Relaxed crystal structures

Zr2Ge2SbTe (P4/nmm), relaxed in r2SCAN+rVV10:
{"group": "P4/nmm", "origin": 2, "cell": {"a": 3.788, "c": 18.239}, "sites": [["Zr", "2c", 0.25, 0.25, 0.1435], ["Zr", "2c", 0.25, 0.25, 0.6198], ["Ge", "4f", 0.75, 0.25, 0.2626], ["Sb", "2c", 0.25, 0.25, 0.4479], ["Te", "2c", 0.25, 0.25, 0.9244]]}

Zr2Sn2SbTe (P4/nmm), relaxed in r2SCAN+rVV10:
{"group": "P4/nmm", "origin": 2, "cell": {"a": 4.044, "c": 17.584}, "sites": [["Zr", "2c", 0.25, 0.25, 0.1177], ["Zr", "2c", 0.25, 0.25, 0.6165], ["Sn", "4f", 0.75, 0.25, 0.2509], ["Sb", "2c", 0.25, 0.25, 0.4424], ["Te", "2c", 0.25, 0.25, 0.9404]]}

KZr8Ge8Sb4Te4 (Cmmm), relaxed in r2SCAN+rVV10:
{"group": "Cmmm", "cell": {"a": 5.349, "b": 41.416, "c": 5.349}, "sites": [["K", "2a", 0, 0, 0], ["Zr", "4i", 0, 0.0941, 0], ["Zr", "4j", 0, 0.4066, 0.5], ["Zr", "4j", 0, 0.1974, 0.5], ["Zr", "4i", 0, 0.3026, 0], ["Ge", "16r", 0.2504, 0.1454, 0.2504], ["Sb", "4i", 0, 0.227, 0], ["Sb", "4j", 0, 0.273, 0.5], ["Te", "4j", 0, 0.061, 0.5], ["Te", "4i", 0, 0.439, 0]]}

CsZr8Si8Sb4Te4 (Cmmm), relaxed in r2SCAN+rVV10:
{"group": "Cmmm", "cell": {"a": 5.255, "b": 42.882, "c": 5.255}, "sites": [["Cs", "2a", 0, 0, 0], ["Zr", "4i", 0, 0.1001, 0], ["Zr", "4j", 0, 0.4004, 0.5], ["Zr", "4j", 0, 0.1981, 0.5], ["Zr", "4i", 0, 0.3019, 0], ["Si", "16r", 0.2503, 0.1491, 0.2504], ["Sb", "4i", 0, 0.2281, 0], ["Sb", "4j", 0, 0.2719, 0.5], ["Te", "4j", 0, 0.0675, 0.5], ["Te", "4i", 0, 0.4325, 0]]}

KZr4Ge4Sb2Te2 (I4/mmm), relaxed in r2SCAN+rVV10:
{"group": "I4/mmm", "cell": {"a": 3.797, "c": 41.177}, "sites": [["K", "2a", 0, 0, 0], ["Zr", "4e", 0, 0, 0.0938], ["Zr", "4e", 0, 0, 0.3026], ["Ge", "8g", 0, 0.5, 0.145], ["Sb", "4e", 0, 0, 0.2266], ["Te", "4e", 0, 0, 0.4404]]}

KZr16Ge16Sb8Te8 (Cmmm), no spin, relaxed in r2SCAN+rVV10:
{"group": "Cmmm", "cell": {"a": 5.343, "b": 41.087, "c": 10.683}, "sites": [["K", "2a", 0, 0, 0], ["Zr", "4i", 0, 0.0928, 0], ["Zr", "4j", 0, 0.0916, 0.5], ["Zr", "8n", 0, 0.4082, 0.2508], ["Zr", "4i", 0, 0.3031, 0], ["Zr", "4j", 0, 0.3033, 0.5], ["Zr", "8n", 0, 0.1968, 0.2503], ["Ge", "16r", 0.2506, 0.1446, 0.1253], ["Ge", "16r", 0.2499, 0.1443, 0.375], ["Sb", "4i", 0, 0.2269, 0], ["Sb", "4j", 0, 0.2269, 0.5], ["Sb", "8n", 0, 0.2731, 0.2502], ["Te", "4i", 0, 0.4401, 0], ["Te", "4j", 0, 0.4406, 0.5], ["Te", "8n", 0, 0.0597, 0.249]]}

CsHf4Nb4Si8Sb4Te4 (Cmmm), relaxed in r2SCAN+rVV10:
{"group": "Cmmm", "cell": {"a": 5.156, "b": 42.041, "c": 5.156}, "sites": [["Cs", "2a", 0, 0, 0], ["Hf", "4i", 0, 0.1035, 0], ["Hf", "4j", 0, 0.3969, 0.5], ["Nb", "4j", 0, 0.1992, 0.5], ["Nb", "4i", 0, 0.3008, 0], ["Si", "16r", 0.2502, 0.1521, 0.2501], ["Sb", "4i", 0, 0.2275, 0], ["Sb", "4j", 0, 0.2725, 0.5], ["Te", "4j", 0, 0.0691, 0.5], ["Te", "4i", 0, 0.4309, 0]]}

Hf8InSi8Sb4Te4 (Cmmm), relaxed in r2SCAN+rVV10:
{"group": "Cmmm", "cell": {"a": 5.214, "b": 39.812, "c": 5.214}, "sites": [["In", "2a", 0, 0, 0], ["Hf", "4i", 0, 0.0909, 0], ["Hf", "4j", 0, 0.4099, 0.5], ["Hf", "4j", 0, 0.1945, 0.5], ["Hf", "4i", 0, 0.3055, 0], ["Si", "16r", 0.2505, 0.1425, 0.2505], ["Sb", "4i", 0, 0.2263, 0], ["Sb", "4j", 0, 0.2737, 0.5], ["Te", "4j", 0, 0.0557, 0.5], ["Te", "4i", 0, 0.4443, 0]]}

Hf4Nb4TlSi8Sb4Te4 (Cmmm), relaxed in r2SCAN+rVV10:
{"group": "Cmmm", "cell": {"a": 5.153, "b": 40.021, "c": 5.153}, "sites": [["Tl", "2a", 0, 0, 0], ["Hf", "4i", 0, 0.0962, 0], ["Hf", "4j", 0, 0.4045, 0.5], ["Nb", "4j", 0, 0.1966, 0.5], ["Nb", "4i", 0, 0.3034, 0], ["Si", "16r", 0.2501, 0.1471, 0.2502], ["Sb", "4i", 0, 0.2264, 0], ["Sb", "4j", 0, 0.2736, 0.5], ["Te", "4j", 0, 0.06, 0.5], ["Te", "4i", 0, 0.44, 0]]}

Hf4Nb4TlSi8Sb4Te4 (Cmmm), relaxed in r2SCAN:
{"group": "Cmmm", "cell": {"a": 5.168, "b": 40.493, "c": 5.168}, "sites": [["Tl", "2a", 0, 0, 0], ["Hf", "4i", 0, 0.0977, 0], ["Hf", "4j", 0, 0.4029, 0.5], ["Nb", "4j", 0, 0.1971, 0.5], ["Nb", "4i", 0, 0.3029, 0], ["Si", "16r", 0.2502, 0.1481, 0.2501], ["Sb", "4i", 0, 0.2265, 0], ["Sb", "4j", 0, 0.2735, 0.5], ["Te", "4j", 0, 0.0618, 0.5], ["Te", "4i", 0, 0.4383, 0]]}

Hf4Nb4TlGe8Sb4Te4 (Cmmm), relaxed in r2SCAN+rVV10:
{"group": "Cmmm", "cell": {"a": 5.265, "b": 39.741, "c": 5.265}, "sites": [["Tl", "2a", 0, 0, 0], ["Hf", "4i", 0, 0.0944, 0], ["Hf", "4j", 0, 0.4064, 0.5], ["Nb", "4j", 0, 0.1974, 0.5], ["Nb", "4i", 0, 0.3026, 0], ["Ge", "16r", 0.2502, 0.1463, 0.2503], ["Sb", "4i", 0, 0.2268, 0], ["Sb", "4j", 0, 0.2733, 0.5], ["Te", "4j", 0, 0.0592, 0.5], ["Te", "4i", 0, 0.4408, 0]]}

Hf4Zr4TlSi8Sb4Te4 (Cmmm), relaxed in r2SCAN+rVV10:
{"group": "Cmmm", "cell": {"a": 5.229, "b": 40.707, "c": 5.23}, "sites": [["Tl", "2a", 0, 0, 0], ["Hf", "4i", 0, 0.0929, 0], ["Hf", "4j", 0, 0.4079, 0.5], ["Zr", "4j", 0, 0.1951, 0.5], ["Zr", "4i", 0, 0.3049, 0], ["Si", "16r", 0.2504, 0.1434, 0.2504], ["Sb", "4i", 0, 0.227, 0], ["Sb", "4j", 0, 0.273, 0.5], ["Te", "4j", 0, 0.0585, 0.5], ["Te", "4i", 0, 0.4415, 0]]}

Hf4Nb8TlSi12Sb8Te4 (Cmmm), relaxed in r2SCAN+rVV10:
{"group": "Cmmm", "cell": {"a": 5.156, "b": 56.376, "c": 5.155}, "sites": [["Tl", "2a", 0, 0, 0], ["Hf", "4i", 0, 0.0683, 0], ["Hf", "4j", 0, 0.4322, 0.5], ["Nb", "4j", 0, 0.1395, 0.5], ["Nb", "4i", 0, 0.3604, 0], ["Nb", "4i", 0, 0.2152, 0], ["Nb", "4j", 0, 0.2848, 0.5], ["Si", "16r", 0.2503, 0.1044, 0.2499], ["Si", "8m", 0.25, 0.25, 0.25], ["Sb", "4i", 0, 0.1606, 0], ["Sb", "4j", 0, 0.3394, 0.5], ["Sb", "4j", 0, 0.1942, 0.5], ["Sb", "4i", 0, 0.3058, 0], ["Te", "4j", 0, 0.0426, 0.5], ["Te", "4i", 0, 0.4574, 0]]}

Hf4Nb8InSi12Sb8Te4 (Cmmm), relaxed in r2SCAN+rVV10:
{"group": "Cmmm", "cell": {"a": 5.157, "b": 55.697, "c": 5.155}, "sites": [["In", "2a", 0, 0, 0], ["Hf", "4i", 0, 0.0662, 0], ["Hf", "4j", 0, 0.4345, 0.5], ["Nb", "4j", 0, 0.1382, 0.5], ["Nb", "4i", 0, 0.3618, 0], ["Nb", "4i", 0, 0.2148, 0], ["Nb", "4j", 0, 0.2852, 0.5], ["Si", "16r", 0.2503, 0.1027, 0.2502], ["Si", "8m", 0.25, 0.25, 0.25], ["Sb", "4i", 0, 0.1595, 0], ["Sb", "4j", 0, 0.3405, 0.5], ["Sb", "4j", 0, 0.1935, 0.5], ["Sb", "4i", 0, 0.3065, 0], ["Te", "4j", 0, 0.0402, 0.5], ["Te", "4i", 0, 0.4598, 0]]}

Hf4Nb8TlSi12Sb8Te4 (I4/mmm), relaxed in r2SCAN+rVV10:
{"group": "I4/mmm", "cell": {"a": 3.647, "c": 109.4}, "sites": [["Tl", "2a", 0, 0, 0], ["Hf", "4e", 0, 0, 0.0355], ["Hf", "4e", 0, 0, 0.2768], ["Nb", "4e", 0, 0, 0.4276], ["Nb", "4e", 0, 0, 0.1114], ["Nb", "4e", 0, 0, 0.3528], ["Nb", "4e", 0, 0, 0.1862], ["Si", "8g", 0, 0.5, 0.0543], ["Si", "8g", 0, 0.5, 0.1293], ["Si", "8g", 0, 0.5, 0.2043], ["Sb", "4e", 0, 0, 0.0832], ["Sb", "4e", 0, 0, 0.3995], ["Sb", "4e", 0, 0, 0.1581], ["Sb", "4e", 0, 0, 0.3247], ["Te", "4e", 0, 0, 0.4774], ["Te", "4e", 0, 0, 0.236]]}

Hf4Nb8TlSi12Sb8Te4 (Cm), relaxed in r2SCAN+rVV10:
{"group": "Cm", "cell": {"a": 7.293, "b": 7.289, "c": 28.571, "beta": 93.66}, "sites": [["Tl", "2a", -0.0005, 0, -0.0025], ["Te", "4b", 0.2697, 0.25, 0.0793], ["Hf", "2a", 0.0325, 0, 0.1303], ["Hf", "2a", 0.5321, 0, 0.1291], ["Si", "2a", 0.3005, 0, 0.2015], ["Si", "2a", 0.8001, 0, 0.2015], ["Si", "4b", 0.0503, 0.2501, 0.2015], ["Nb", "4b", 0.3177, 0.25, 0.2709], ["Sb", "2a", 0.0781, 0, 0.3126], ["Sb", "2a", 0.5781, 0, 0.3126], ["Sb", "4b", 0.3447, 0.25, 0.379], ["Nb", "2a", 0.1051, 0, 0.4206], ["Nb", "2a", 0.6051, 0, 0.4206], ["Si", "2a", 0.3723, 0, 0.4894], ["Si", "2a", 0.8724, 0, 0.4894], ["Si", "4b", 0.1223, 0.25, 0.4894], ["Nb", "4b", 0.3896, 0.25, 0.5582], ["Sb", "2a", 0.15, 0, 0.5999], ["Sb", "2a", 0.65, 0, 0.5999], ["Sb", "4b", 0.4166, 0.2501, 0.6662], ["Nb", "2a", 0.1772, 0, 0.7078], ["Nb", "2a", 0.6769, 0, 0.7078], ["Si", "2a", 0.4444, 0, 0.7773], ["Si", "2a", 0.9444, 0, 0.7771], ["Si", "4b", 0.1944, 0.25, 0.7772], ["Hf", "4b", 0.4624, 0.2515, 0.8492], ["Te", "2a", 0.2273, 0, 0.8993], ["Te", "2a", 0.7226, 0, 0.8993]]}
